Computed properties of Ni6Au2SnPb11 (Pm)

Ni6Au2SnPb11 was built from Ni3AuSn6 (R-3m; itself a constructed crystal) by replacing 91.7% of the Sn by Pb in an ordered pattern.

r2SCAN: meta-GGA DFT (our DFT code), gave the structure
HSE06: hybrid DFT (our DFT code), at the r2SCAN geometry
PBEsol: plane-wave DFT (our DFT code), relaxed for itself

Computing times, on virtual CPUs of a shared AMD EPYC server
Method | k-points | One run
r2SCAN (our DFT code) | 8×5×3 | 5 min on 2 CPUs
r2SCAN (VASP) | 8×5×3 | not given
PBEsol (our DFT code) | 8×5×3 | 3 min on 2 CPUs
r2SCAN (our DFT code, second run) | 8×5×3 | 3 min on 2 CPUs
HSE06 (our DFT code) | 8×5×3 | 2.4 min on 16 CPUs
One run is the wall time to compute the 20-atom cell from scratch, at fixed geometry with those k-points, plus any analysis of its bands, orbitals and charges, which differs between methods.

The properties listed below are for a state with no moment on Ni. HSE06 tends to make a metal's bands too wide and its moments too large, so a GGA is often nearer to measurement. The density of states is a broadened average over interpolated bands, and can be 20% or more from the value at the Fermi level itself.

The crystal is monoclinic (Pm). Its primitive cell in POSCAR format:
Ni6Au2SnPb11
1.0
-2.2216 -3.848 0
-6.7061 3.8718 -0.0099
2.2214 -1.2825 -12.9764
Ni Pb Sn Au
6 11 1 2
Direct
0 0.0069 0.9932
0.5 0.4888 0.9973
0.5 0.0725 0.7115
0 0.5716 0.7069
0 0.429 0.2948
0.5 0.93 0.2948
0 0.9287 0.7786
0.5 0.4252 0.7776
0.5 0.5746 0.2225
0 0.0726 0.2238
0 0.7942 0.3871
0.5 0.2946 0.3864
0.5 0.7062 0.6142
0 0.2056 0.6141
0 0.6403 0.922
0 0.3545 0.0775
0.5 0.8616 0.0754
0.5 0.1423 0.9197
0 0.5003 0.5008
0.5 0.0006 0.5019

At 0 K, the machine-learned potential PET-OMat-S finds no imaginary vibration in a supercell of 80 atoms. In r2SCAN it is unstable against its elements.

Property | r2SCAN | HSE06 | PBEsol
Formation energy (eV/atom) | 0.042 | n/a | 0.043
Volume per atom (Å³) | 22.33 | n/a | 21.85
Density of states within 0.4 eV of E_F (states/eV per atom) | 0.47 | 0.38 | 0.49

It has no band gap in r2SCAN, and the states at the Fermi level are mainly Pb p and Ni d. It has none in HSE06 either.